Relaxed crystal structures

TmCuAs2 (P4/nmm), relaxed in PBE:
{"group": "P4/nmm", "origin": 2, "cell": {"a": 3.883, "c": 9.756}, "sites": [["Tm", "2c", 0.25, 0.25, 0.2638], ["Cu", "2a", 0.75, 0.25, 0], ["As", "2b", 0.75, 0.25, 0.5], ["As", "2c", 0.25, 0.25, 0.8357]]}

LaCuSb2 (P4/nmm), relaxed in PBE:
{"group": "P4/nmm", "origin": 2, "cell": {"a": 4.419, "c": 10.323}, "sites": [["La", "2c", 0.25, 0.25, 0.2475], ["Cu", "2a", 0.75, 0.25, 0], ["Sb", "2b", 0.75, 0.25, 0.5], ["Sb", "2c", 0.25, 0.25, 0.8524]]}

LaZnSbO (P4/nmm), relaxed in PBE:
{"group": "P4/nmm", "origin": 2, "cell": {"a": 4.247, "c": 9.651}, "sites": [["La", "2c", 0.25, 0.25, 0.3804], ["Zn", "2a", 0.75, 0.25, 0], ["O", "2b", 0.75, 0.25, 0.5], ["Sb", "2c", 0.25, 0.25, 0.8203]]}

NdZnSbO (P4/nmm), relaxed in PBE:
{"group": "P4/nmm", "origin": 2, "cell": {"a": 4.192, "c": 9.645}, "sites": [["Nd", "2c", 0.25, 0.25, 0.3835], ["Zn", "2a", 0.75, 0.25, 0], ["O", "2b", 0.75, 0.25, 0.5], ["Sb", "2c", 0.25, 0.25, 0.8172]]}

SrZnSbF (P4/nmm), relaxed in PBE:
{"group": "P4/nmm", "origin": 2, "cell": {"a": 4.331, "c": 9.574}, "sites": [["Sr", "2c", 0.25, 0.25, 0.3612], ["Zn", "2a", 0.75, 0.25, 0], ["F", "2b", 0.75, 0.25, 0.5], ["Sb", "2c", 0.25, 0.25, 0.8224]]}

LaCdBiO (P4/nmm), relaxed in PBE:
{"group": "P4/nmm", "origin": 2, "cell": {"a": 4.404, "c": 10.073}, "sites": [["La", "2c", 0.25, 0.25, 0.3923], ["Cd", "2a", 0.75, 0.25, 0], ["O", "2b", 0.75, 0.25, 0.5], ["Bi", "2c", 0.25, 0.25, 0.7968]]}

LaHgAsO (P4/nmm), relaxed in PBE:
{"group": "P4/nmm", "origin": 2, "cell": {"a": 4.276, "c": 9.264}, "sites": [["La", "2c", 0.25, 0.25, 0.3761], ["Hg", "2a", 0.75, 0.25, 0], ["O", "2b", 0.75, 0.25, 0.5], ["As", "2c", 0.25, 0.25, 0.8004]]}

BaZnSbF (P4/nmm), relaxed in PBE:
{"group": "P4/nmm", "origin": 2, "cell": {"a": 4.475, "c": 9.876}, "sites": [["Ba", "2c", 0.25, 0.25, 0.3505], ["Zn", "2a", 0.75, 0.25, 0], ["F", "2b", 0.75, 0.25, 0.5], ["Sb", "2c", 0.25, 0.25, 0.8338]]}

CaZnSbF (P4/nmm), relaxed in PBE:
{"group": "P4/nmm", "origin": 2, "cell": {"a": 4.193, "c": 9.324}, "sites": [["Ca", "2c", 0.25, 0.25, 0.3705], ["Zn", "2a", 0.75, 0.25, 0], ["F", "2b", 0.75, 0.25, 0.5], ["Sb", "2c", 0.25, 0.25, 0.8114]]}

LaZnBiO (P4/nmm), relaxed in PBE:
{"group": "P4/nmm", "origin": 2, "cell": {"a": 4.296, "c": 9.881}, "sites": [["La", "2c", 0.25, 0.25, 0.3854], ["Zn", "2a", 0.75, 0.25, 0], ["O", "2b", 0.75, 0.25, 0.5], ["Bi", "2c", 0.25, 0.25, 0.8151]]}

LaZnGeH (P4/nmm), relaxed in PBE:
{"group": "P4/nmm", "origin": 2, "cell": {"a": 4.252, "c": 7.704}, "sites": [["La", "2c", 0.25, 0.25, 0.3382], ["Zn", "2a", 0.75, 0.25, 0], ["H", "2b", 0.75, 0.25, 0.5], ["Ge", "2c", 0.25, 0.25, 0.7988]]}
